Relaxed structures: I41/amd Sn(101) on P-62m TaN(10-10)

3 cells of Sn(101) on 4 of TaN(10-10), with [010] along [0001]; the film is strained by +4.1% and −0.4% in the plane and −1.5% along its normal. The learned potential PET-MAD placed the film on the substrate, for up to three pairs of terminations. DFT then relaxed up to 6 Å on each side of the interface, with the rest of the substrate held and the rest of the film rigid, and the same atoms of each slab alone.

The interface (N36Sn30Ta36), relaxed in r2SCAN+rVV10:
102
Lattice="-5.81 0 0 -2.905 -10.3855 0 0 0 38.4" pbc="T T F"
Ta -7.262 -10.149 6.615
Ta -4.357 -10.149 6.615
N -5.805 -8.695 6.59
N -2.9 -8.695 6.59
Ta -4.357 -4.957 6.615
Ta -1.452 -4.957 6.615
N -5.805 -3.502 6.59
N -2.9 -3.502 6.59
N -5.808 -6.151 7.542
N -2.903 -6.151 7.542
N -5.808 -0.958 7.542
N -2.903 -0.958 7.542
Ta -7.26 -7.734 7.88
Ta -4.355 -7.734 7.88
Ta -4.355 -2.541 7.88
Ta -1.45 -2.541 7.88
N -5.808 -8.343 9.374
N -2.903 -8.343 9.374
Ta -5.809 -5.193 9.409
Ta -2.904 -5.193 9.409
N -5.807 -3.151 9.374
N -2.903 -3.151 9.374
Ta -5.809 0 9.409
Ta -2.904 0 9.409
Ta -7.262 -7.79 10.887
Ta -4.357 -7.79 10.887
Ta -4.357 -2.598 10.887
Ta -1.452 -2.598 10.887
N -5.81 -6.213 11.165
N -2.905 -6.213 11.165
N -5.81 -1.02 11.165
N -2.905 -1.02 11.165
N -5.81 -8.809 12.129
N -2.905 -8.809 12.129
N -5.81 -3.616 12.129
N -2.905 -3.616 12.129
Ta -4.357 -5.193 12.397
Ta -1.452 -5.193 12.397
Ta -4.357 0 12.397
Ta -1.452 0 12.397
Ta -5.809 -7.776 13.877
Ta -2.909 -7.776 13.878
N -5.809 -5.736 13.89
N -2.906 -5.735 13.889
Ta -5.81 -2.58 13.885
Ta -2.907 -2.58 13.885
N -5.81 -0.552 13.908
N -2.905 -0.553 13.907
Ta -7.262 -10.381 15.419
Ta -4.358 -10.379 15.421
Ta -4.358 -5.149 15.38
Ta -1.453 -5.146 15.377
N -5.803 -8.803 15.615
N -2.914 -8.804 15.615
N -5.803 -3.579 15.64
N -2.911 -3.579 15.64
N -5.811 -6.165 16.619
N -2.908 -6.165 16.619
N -5.807 -0.981 16.72
N -2.909 -0.98 16.72
Ta -7.264 -7.769 16.831
Ta -4.36 -7.769 16.884
Ta -1.452 -2.613 16.92
Ta -4.358 -2.617 16.968
N -5.838 -8.238 18.252
N -2.882 -8.241 18.252
N -5.821 -3.239 18.315
N -2.892 -3.239 18.314
Ta -5.813 -10.207 18.442
Ta -2.908 -10.216 18.44
Ta -5.822 -5.172 18.394
Ta -2.895 -5.172 18.395
Sn -1.463 -2.081 20.021
Sn -7.288 -8.174 20.237
Sn -4.35 -1.128 20.725
Sn -4.356 -6.017 20.803
Sn -4.377 -9.09 20.89
Sn -1.444 -5.058 21.049
Sn -4.341 -3.406 22.779
Sn -7.256 -7.203 23.284
Sn -1.428 -0.252 23.286
Sn -7.238 -10.206 23.527
Sn -1.435 -3.178 23.679
Sn -4.347 -6.498 23.784
Sn -4.37 -8.899 25.754
Sn -7.276 -5.437 25.754
Sn -4.37 -1.975 25.754
Sn -7.275 -8.426 26.514
Sn -4.37 -4.964 26.514
Sn -1.465 -1.502 26.514
Sn -4.376 -7.242 28.609
Sn -1.471 -3.78 28.609
Sn -4.376 -0.318 28.609
Sn -4.376 -10.266 29.217
Sn -7.281 -6.804 29.217
Sn -4.376 -3.343 29.217
Sn -7.282 -9.126 31.254
Sn -4.377 -5.664 31.254
Sn -1.472 -2.203 31.254
Sn -4.378 -8.558 31.751
Sn -1.473 -5.097 31.751
Sn -4.378 -1.635 31.751

The strained slab of I41/amd Sn(101) alone (Sn30), relaxed in r2SCAN+rVV10:
30
Lattice="-5.81 0 0 -2.905 -10.3855 0 0 0 25.6" pbc="T T F"
Sn -7.206 -8.74 7.229
Sn -4.301 -5.279 7.229
Sn -1.396 -1.816 7.229
Sn -4.295 -8.195 7.617
Sn -1.391 -4.733 7.617
Sn -4.295 -1.271 7.617
Sn -4.308 -10.374 9.701
Sn -7.213 -6.912 9.701
Sn -4.308 -3.45 9.701
Sn -7.213 -9.981 10.305
Sn -4.308 -6.519 10.305
Sn -1.403 -3.058 10.305
Sn -4.36 -8.81 12.416
Sn -7.265 -5.348 12.416
Sn -4.36 -1.886 12.416
Sn -7.264 -8.337 13.175
Sn -4.359 -4.875 13.175
Sn -1.454 -1.413 13.175
Sn -4.366 -7.153 15.271
Sn -1.461 -3.691 15.271
Sn -4.366 -0.229 15.271
Sn -4.366 -10.177 15.879
Sn -7.271 -6.716 15.879
Sn -4.366 -3.254 15.879
Sn -7.272 -9.037 17.916
Sn -4.367 -5.575 17.916
Sn -1.462 -2.114 17.916
Sn -4.367 -8.47 18.413
Sn -1.463 -5.008 18.413
Sn -4.367 -1.546 18.413

The interface (N36Sn30Ta36), relaxed in r2SCAN+rVV10:
102
Lattice="-5.81 0 0 -2.905 -10.3855 0 0 0 38.4" pbc="T T F"
Ta -5.803 -7.739 6.534
Ta -2.898 -7.739 6.534
Ta -5.803 -2.547 6.534
Ta -2.898 -2.547 6.534
N -5.807 -5.858 6.671
N -2.902 -5.858 6.671
N -5.807 -0.665 6.671
N -2.902 -0.665 6.671
Ta -7.259 -5.227 8.028
Ta -4.354 -5.227 8.028
Ta -4.354 -0.034 8.028
Ta -1.449 -0.034 8.028
N -5.806 -8.757 8.254
N -2.901 -8.757 8.254
N -5.806 -3.564 8.254
N -2.901 -3.564 8.254
N -5.807 -6.188 9.339
N -2.902 -6.188 9.339
N -5.807 -0.995 9.339
N -2.902 -0.995 9.339
Ta -7.26 -7.774 9.563
Ta -4.355 -7.774 9.563
Ta -4.355 -2.581 9.563
Ta -1.45 -2.581 9.563
Ta -5.808 -10.374 11.079
Ta -2.903 -10.374 11.079
N -5.808 -8.354 11.057
N -2.903 -8.354 11.057
Ta -5.808 -5.181 11.079
Ta -2.903 -5.181 11.079
N -5.808 -3.161 11.057
N -2.903 -3.161 11.057
Ta -7.262 -7.789 12.569
Ta -4.357 -7.789 12.569
Ta -4.357 -2.596 12.569
Ta -1.452 -2.596 12.569
N -5.81 -6.213 12.836
N -2.905 -6.213 12.836
N -5.81 -1.02 12.836
N -2.905 -1.02 12.836
N -5.809 -8.802 13.804
N -2.906 -8.805 13.798
N -5.81 -3.612 13.803
N -2.905 -3.614 13.797
Ta -7.263 -10.381 14.058
Ta -4.357 -10.382 14.059
Ta -4.358 -5.192 14.067
Ta -1.453 -5.193 14.067
N -2.907 -0.556 15.541
Ta -5.811 -7.797 15.591
Ta -2.905 -7.796 15.575
N -5.811 -5.756 15.559
N -2.907 -5.755 15.563
Ta -5.811 -2.607 15.585
Ta -2.906 -2.601 15.57
N -5.81 -0.564 15.556
Ta -4.368 -10.381 17.042
Ta -4.347 0 17.042
Ta -7.25 -5.205 17.065
Ta -4.374 -5.205 17.067
N -2.902 -8.807 17.334
N -2.905 -3.626 17.311
N -5.811 -8.822 17.369
N -5.812 -3.632 17.365
N -2.9 -1.032 18.207
N -5.811 -6.233 18.279
N -2.907 -6.179 18.284
N -5.813 -1.004 18.271
Ta -4.351 -7.752 18.518
Ta -7.264 -7.748 18.516
Ta -4.335 -2.56 18.498
Ta -1.474 -2.56 18.5
Sn -2.964 -10.075 20.076
Sn -2.903 -4.579 20.077
Sn -5.816 -8.577 20.905
Sn -5.805 -3.465 20.924
Sn -2.97 -1.288 20.871
Sn -2.882 -7.201 21.289
Sn -5.763 -5.879 22.9
Sn -2.898 -9.688 23.216
Sn -2.832 -2.836 23.321
Sn -5.736 -2.237 23.77
Sn -5.808 -9.077 23.862
Sn -2.853 -5.711 23.907
Sn -2.889 -8.016 25.859
Sn -5.794 -4.554 25.859
Sn -2.889 -1.092 25.859
Sn -5.794 -7.543 26.618
Sn -2.889 -4.081 26.618
Sn -5.794 -0.619 26.618
Sn -5.8 -9.821 28.713
Sn -2.895 -6.359 28.713
Sn -5.8 -2.897 28.713
Sn -2.895 -9.384 29.321
Sn -5.8 -5.922 29.321
Sn -2.895 -2.46 29.321
Sn -5.801 -8.243 31.358
Sn -2.896 -4.782 31.358
Sn -5.801 -1.32 31.358
Sn -2.897 -7.676 31.855
Sn -5.802 -4.214 31.855
Sn -2.897 -0.752 31.855

The interface (N36Sn30Ta36), relaxed in r2SCAN+rVV10:
102
Lattice="-5.81 0 0 -2.905 -10.3855 0 0 0 40.32" pbc="T T F"
N -5.805 -6.271 7.364
N -2.9 -6.271 7.364
N -5.805 -1.078 7.364
N -2.9 -1.078 7.364
Ta -7.258 -7.58 7.745
Ta -4.353 -7.58 7.745
Ta -4.352 -2.387 7.745
Ta -1.448 -2.387 7.745
Ta -5.809 -10.368 9.02
Ta -2.904 -10.368 9.02
Ta -5.809 -5.175 9.02
Ta -2.904 -5.175 9.02
N -5.806 -8.344 9.11
N -2.901 -8.344 9.11
N -5.806 -3.151 9.11
N -2.901 -3.151 9.11
Ta -7.261 -7.785 10.613
Ta -4.356 -7.785 10.613
Ta -4.356 -2.592 10.613
Ta -1.451 -2.592 10.613
N -5.809 -6.189 10.815
N -2.904 -6.189 10.815
N -5.809 -0.996 10.815
N -2.904 -0.996 10.815
N -5.809 -8.801 11.841
N -2.904 -8.801 11.841
N -5.809 -3.608 11.841
N -2.904 -3.608 11.841
Ta -7.262 -10.383 12.082
Ta -4.357 -10.383 12.082
Ta -4.357 -5.19 12.082
Ta -1.452 -5.19 12.082
Ta -5.81 -7.789 13.595
Ta -2.905 -7.789 13.595
N -5.81 -5.75 13.595
N -2.905 -5.75 13.595
Ta -5.81 -2.596 13.595
Ta -2.905 -2.596 13.595
N -5.81 -0.557 13.595
N -2.905 -0.557 13.595
Ta -4.358 -5.192 15.095
Ta -1.452 -5.192 15.094
Ta -4.358 -0.003 15.102
Ta -1.453 -0.003 15.102
N -5.81 -8.813 15.344
N -2.905 -8.815 15.344
N -5.811 -3.614 15.348
N -2.905 -3.615 15.348
N -5.81 -6.197 16.333
N -2.905 -6.2 16.327
N -5.811 -0.998 16.361
N -2.906 -1.002 16.351
Ta -7.264 -7.792 16.567
Ta -4.357 -7.791 16.566
Ta -4.359 -2.597 16.577
Ta -1.453 -2.598 16.577
N -5.81 -8.332 18.034
N -2.907 -3.156 18.049
N -2.906 -8.339 18.057
Ta -5.813 -5.19 18.129
Ta -2.905 -5.186 18.112
N -5.812 -3.164 18.055
Ta -5.812 -10.379 18.154
Ta -2.907 -10.379 18.163
Ta -7.252 -7.688 19.488
Ta -4.368 -7.69 19.487
Ta -4.352 -2.564 19.53
Ta -1.463 -2.568 19.535
N -2.905 -6.277 19.82
N -5.818 -1.129 19.812
N -2.908 -1.124 19.834
N -5.811 -6.288 19.856
Sn -5.805 -9.569 21.186
Sn -2.916 -4.659 21.291
Sn -5.816 -4.517 21.337
Sn -2.907 -8.643 21.878
Sn -5.802 -1.149 22.032
Sn -2.895 -1.804 22.676
Sn -2.901 -6.467 23.904
Sn -5.821 -3.279 24.347
Sn -5.804 -9.738 24.594
Sn -5.81 -6.756 24.758
Sn -2.912 -3.637 25.088
Sn -5.806 -0.186 25.139
Sn -2.894 -8.183 27.049
Sn -5.799 -4.721 27.049
Sn -2.894 -1.259 27.049
Sn -5.799 -8.656 27.809
Sn -2.894 -5.194 27.809
Sn -5.799 -1.732 27.809
Sn -2.9 -9.84 29.904
Sn -5.805 -6.378 29.904
Sn -2.9 -2.916 29.904
Sn -5.805 -10.277 30.512
Sn -2.9 -6.815 30.512
Sn -5.805 -3.353 30.512
Sn -5.806 -7.955 32.549
Sn -2.901 -4.494 32.549
Sn -5.806 -1.032 32.549
Sn -2.902 -8.523 33.046
Sn -5.807 -5.061 33.046
Sn -2.902 -1.599 33.046
